Relaxed structures: P-4m2 AlInP2(112) [zincblende (110)] on R-3 MnTiO3(01-12)

2 cells of AlInP2(112) on 3 of MnTiO3(01-12), with [1-10] along [01-1-1]; the film is strained by −1.7% and −4.4% in the plane and +2.1% along its normal. The learned potential PET-MAD placed the film on the substrate, for up to three pairs of terminations. DFT then relaxed up to 6 Å on each side of the interface, with the rest of the substrate held and the rest of the film rigid, and the same atoms of each slab alone.

The interface (18 Al, 18 In, 30 Mn, 90 O, 36 P and 30 Ti atoms), relaxed in r2SCAN+rVV10:
222
Lattice="0 5.5626 0 -15.3389 0 0 0 0 50.4" pbc="T T F"
O -11.851 1.232 7.346
O -6.738 1.232 7.346
O -1.625 1.232 7.346
O -10.972 4.11 7.255
O -5.859 4.11 7.255
O -0.746 4.11 7.255
Mn -12.654 3.129 7.661
Mn -7.541 3.129 7.661
Mn -2.428 3.129 7.661
Ti -10.444 0.194 7.761
Ti -5.331 0.194 7.761
Ti -0.218 0.194 7.761
O -14.27 1.783 8.208
O -9.157 1.783 8.208
O -4.044 1.783 8.208
O -13.749 4.75 8.344
O -8.636 4.75 8.344
O -3.523 4.75 8.344
Ti -12.915 0.683 9.06
Ti -7.802 0.683 9.06
Ti -2.689 0.683 9.06
Mn -15.287 3.321 9.081
Mn -10.174 3.321 9.081
Mn -5.061 3.321 9.081
O -11.105 5.508 9.466
O -5.992 5.508 9.466
O -0.879 5.508 9.466
O -12.07 2.635 9.554
O -6.957 2.635 9.554
O -1.844 2.635 9.554
O -13.508 0.795 10.824
O -8.395 0.795 10.824
O -3.282 0.795 10.824
O -14.47 3.552 10.943
O -9.357 3.552 10.943
O -4.244 3.552 10.943
Ti -12.778 2.758 11.244
Ti -7.665 2.758 11.244
Ti -2.552 2.758 11.244
Mn -10.23 5.547 11.28
Mn -5.117 5.547 11.28
Mn -0.004 5.547 11.28
O -11.783 4.17 11.932
O -6.67 4.17 11.932
O -1.557 4.17 11.932
O -11.225 1.631 12.048
O -6.112 1.631 12.048
O -0.999 1.631 12.048
Mn -12.782 0.214 12.801
Mn -7.67 0.214 12.801
Mn -2.557 0.214 12.801
Ti -10.226 3.06 12.761
Ti -5.113 3.06 12.761
Ti 0 3.06 12.761
O -13.659 2.257 13.047
O -8.546 2.257 13.047
O -3.434 2.257 13.047
O -14.659 4.977 13.219
O -9.546 4.977 13.219
O -4.433 4.977 13.219
O -10.906 3.175 14.514
O -5.793 3.175 14.514
O -0.68 3.175 14.514
O -11.905 0.332 14.686
O -6.793 0.332 14.686
O -1.679 0.332 14.686
Mn -12.782 2.375 14.931
Mn -7.67 2.375 14.931
Mn -2.557 2.375 14.931
Ti -10.226 5.092 14.972
Ti -5.113 5.092 14.972
Ti 0 5.092 14.972
O -14.34 0.958 15.685
O -9.227 0.958 15.685
O -4.114 0.958 15.685
O -13.781 3.981 15.801
O -8.668 3.981 15.801
O -3.556 3.981 15.801
Ti -12.782 5.41 16.514
Ti -7.67 5.41 16.514
Ti -2.557 5.41 16.514
Mn -10.226 2.564 16.555
Mn -5.113 2.564 16.555
Mn 0 2.564 16.555
O -11.103 4.606 16.8
O -5.99 4.606 16.8
O -0.877 4.606 16.8
O -12.102 1.764 16.972
O -6.989 1.764 16.972
O -1.876 1.764 16.972
O -13.463 5.525 18.267
O -8.35 5.525 18.267
O -3.237 5.525 18.267
O -14.462 2.682 18.439
O -9.349 2.682 18.439
O -4.236 2.682 18.439
Ti -12.782 1.879 18.725
Ti -7.67 1.879 18.725
Ti -2.557 1.879 18.725
Mn -10.226 4.725 18.684
Mn -5.113 4.725 18.684
Mn 0 4.725 18.684
O -11.789 3.299 19.433
O -6.665 3.296 19.423
O -1.557 3.314 19.45
O -11.234 0.749 19.532
O -6.112 0.756 19.51
O -0.986 0.798 19.566
Ti -10.224 2.165 20.229
Ti -5.112 2.171 20.22
Mn -7.688 4.9 20.219
Ti -0.012 2.246 20.319
Mn -12.777 4.914 20.3
Mn -2.512 4.92 20.301
O -8.535 1.377 20.53
O -3.431 1.366 20.503
O -13.671 1.409 20.554
O -9.552 4.098 20.668
O -4.384 4.078 20.682
O -14.648 4.165 20.755
O -10.916 2.249 21.934
O -5.744 2.247 21.95
O -0.674 2.347 22.053
O -6.732 4.993 22.051
O -11.879 5.082 22.238
O -1.631 5.184 22.216
Mn -2.526 1.499 22.307
Mn -7.613 1.524 22.393
Mn -12.806 1.612 22.386
Ti -10.14 4.184 22.443
Ti -5.02 4.174 22.438
Ti -15.213 4.464 22.569
O -9.198 0.07 23.128
O -4.041 0.067 23.1
O -8.632 3.107 23.148
O -3.504 3.007 23.254
O -13.746 3.232 23.284
O -14.227 0.296 23.352
Ti -7.485 4.564 23.733
Ti -2.535 4.436 23.922
Mn -10.119 1.684 24.005
Ti -12.503 4.561 23.979
Mn -5.127 1.683 24.134
O -11.068 3.52 24.079
O -6.003 3.627 24.078
Mn -15.254 2.037 24.177
O -0.764 3.953 24.188
O -6.942 0.641 24.426
O -11.703 0.425 24.913
O -3.163 4.892 25.484
P -1.476 1.873 26.232
P -9.234 2.172 26.306
Al -11.287 1.027 26.549
P -12.982 2.66 26.489
P -4.948 2.133 26.579
In -7.122 0.931 26.659
Al -3.294 0.505 26.763
In -14.683 0.95 27.044
In -1.406 3.32 28.36
In -9.182 3.479 28.449
P -11.139 5.04 28.381
Al -5.237 3.388 28.537
Al -12.912 3.559 28.632
P -7.09 4.841 28.575
P -3.385 4.763 28.654
P -14.811 4.859 28.826
P -12.975 2.111 30.504
P -5.346 2.07 30.503
In -10.962 0.646 30.606
Al -7.19 0.645 30.552
P -8.995 2.165 30.639
Al -14.859 0.736 30.681
In -3.3 0.659 30.659
P -1.331 2.167 30.656
P -14.917 4.895 32.545
P -7.248 4.895 32.545
Al -9.082 3.46 32.645
Al -1.413 3.46 32.645
In -12.925 3.409 32.652
In -5.256 3.409 32.652
P -10.924 4.883 32.751
P -3.254 4.883 32.751
P -9.154 2.114 34.591
P -1.485 2.114 34.591
In -14.832 0.628 34.698
In -7.163 0.628 34.698
Al -10.989 0.679 34.691
Al -3.319 0.679 34.691
P -12.83 2.101 34.798
P -5.161 2.101 34.798
P -11.061 4.895 36.638
P -3.392 4.895 36.638
In -9.069 3.409 36.745
In -1.4 3.409 36.745
Al -12.895 3.46 36.738
Al -5.226 3.46 36.738
P -14.737 4.883 36.844
P -7.067 4.883 36.844
P -12.969 2.158 38.721
P -5.299 2.158 38.721
In -10.992 0.644 38.756
In -3.323 0.644 38.756
Al -14.802 0.705 38.75
Al -7.133 0.705 38.75
P -8.988 2.12 38.91
P -1.319 2.12 38.91
P -14.876 4.87 40.667
P -7.206 4.87 40.667
Al -9.06 3.466 40.892
Al -1.391 3.466 40.892
P -10.888 4.915 40.917
P -3.219 4.915 40.917
In -12.874 3.405 40.96
In -5.204 3.405 40.96
Al -10.932 1.118 42.438
Al -3.262 1.118 42.438
In -14.832 1.016 42.45
In -7.162 1.016 42.45
P -9.123 2.399 43.001
P -1.454 2.399 43.001
P -12.802 2.181 43.213
P -5.133 2.181 43.213

The strained slab of P-4m2 AlInP2(112) [zincblende (110)] alone (18 Al, 18 In and 36 P atoms), relaxed in r2SCAN+rVV10:
72
Lattice="0 5.5626 0 -15.3389 0 0 0 0 30.24" pbc="T T F"
P -9.17 2.16 6.58
P -1.501 2.16 6.58
P -12.828 2.399 6.806
P -5.159 2.399 6.806
In -14.796 1.003 7.323
In -7.126 1.003 7.322
Al -11.032 1.097 7.38
Al -3.363 1.097 7.38
In -9.084 3.385 8.833
In -1.415 3.385 8.833
Al -12.913 3.444 8.92
Al -5.243 3.444 8.92
P -11.076 4.892 8.897
P -3.407 4.892 8.897
P -14.759 4.863 9.13
P -7.09 4.864 9.13
P -12.983 2.111 10.906
P -5.314 2.11 10.906
In -10.976 0.635 11.057
In -3.306 0.635 11.057
Al -14.84 0.693 11.052
Al -7.171 0.693 11.052
P -9 2.149 11.082
P -1.33 2.149 11.082
P -14.907 4.884 12.968
P -7.237 4.884 12.968
In -12.915 3.398 13.075
Al -9.072 3.449 13.068
In -5.246 3.398 13.075
Al -1.402 3.449 13.068
P -10.913 4.871 13.175
P -3.244 4.871 13.175
P -9.144 2.102 15.015
P -1.475 2.102 15.015
In -14.822 0.616 15.122
In -7.152 0.616 15.122
Al -10.978 0.667 15.115
Al -3.309 0.667 15.115
P -12.82 2.09 15.221
P -5.15 2.09 15.221
P -11.051 4.884 17.062
P -3.381 4.884 17.062
Al -12.885 3.449 17.161
In -9.059 3.398 17.168
Al -5.216 3.449 17.161
In -1.39 3.398 17.168
P -14.726 4.871 17.268
P -7.057 4.871 17.268
P -12.958 2.146 19.145
P -5.289 2.146 19.145
In -10.982 0.633 19.18
In -3.313 0.633 19.18
Al -14.792 0.694 19.174
Al -7.122 0.694 19.174
P -8.978 2.108 19.333
P -1.308 2.108 19.333
P -14.866 4.858 21.09
P -7.196 4.858 21.09
Al -9.05 3.454 21.315
Al -1.38 3.454 21.315
P -10.878 4.903 21.341
P -3.209 4.903 21.341
In -12.863 3.393 21.384
In -5.194 3.393 21.384
In -14.822 1.004 22.874
In -7.152 1.004 22.874
Al -10.921 1.107 22.862
Al -3.252 1.107 22.862
P -9.113 2.388 23.425
P -1.443 2.388 23.425
P -12.792 2.17 23.637
P -5.122 2.17 23.637
